Relaxed point defects in KAgSn3 (I4mm)

Each is one defect in a periodic cell, named by the atoms that it adds and removes. Nearby atoms may have rearranged, and its site needn't be the most stable one. Unless it was free, the lattice is the bulk crystal's, which may come from another functional.

One Sn vacancy (Ag10K10Sn29), relaxed in r2SCAN+rVV10:
49
Lattice="-4.8163 0 -12.1208 14.4489 -4.8163 12.1208 -19.2651 -4.8163 -12.1208" pbc="T T T"
Sn -21.748 -4.756 -21.124
Ag -19.253 -4.806 -19.684
Sn -19.263 -4.814 -16.917
Sn -14.443 -4.865 -16.849
Sn -16.882 -4.807 -15.069
Sn -12.013 -4.837 -15.065
Sn -14.448 -7.22 -15.007
Ag -12.03 -2.415 -13.581
Ag -12.031 -7.223 -13.511
K -9.645 -9.6 -12.086
K -9.617 -4.859 -12.092
K -14.448 -4.822 -12.131
Sn -12.08 -7.236 -10.758
Sn -7.179 -7.233 -10.775
Sn -7.232 -2.41 -10.81
Sn -4.783 -7.226 -9.039
Sn -11.947 -4.881 -9.012
Sn -7.305 -4.884 -9.008
Sn -9.619 -2.361 -9.02
Sn -4.842 -2.439 -9.015
Ag -4.853 -4.836 -7.523
Ag -9.629 -4.693 -7.447
K -12.029 -7.222 -6.116
K -7.234 -7.229 -6.121
K -2.413 -7.236 -6.091
K -7.219 -2.407 -6.063
K -2.397 -2.401 -6.091
Sn -4.81 -4.83 -4.773
Sn -0.016 -4.82 -4.765
Sn -4.809 -2.421 -2.952
Sn -4.812 -7.233 -2.936
Sn -0.002 -7.232 -2.948
Sn -2.417 -4.818 -2.943
Sn 2.391 -4.8 -2.946
Sn -0.013 -2.398 -2.95
Ag -2.394 -7.225 -1.41
Ag -2.41 -2.4 -1.437
Ag 2.38 -2.393 -1.435
K 0.009 -4.832 -0.006
K 4.801 -4.805 -0.008
Sn 2.448 -7.281 1.287
Sn 2.354 -2.371 1.303
Sn 2.407 -4.826 3.092
Sn 7.309 -4.764 3.13
Sn 4.78 -2.392 3.084
Ag 4.856 -4.784 4.603
Ag 9.643 -4.931 4.681
Sn 9.643 -4.77 7.4
Sn 12.074 -4.799 9.181
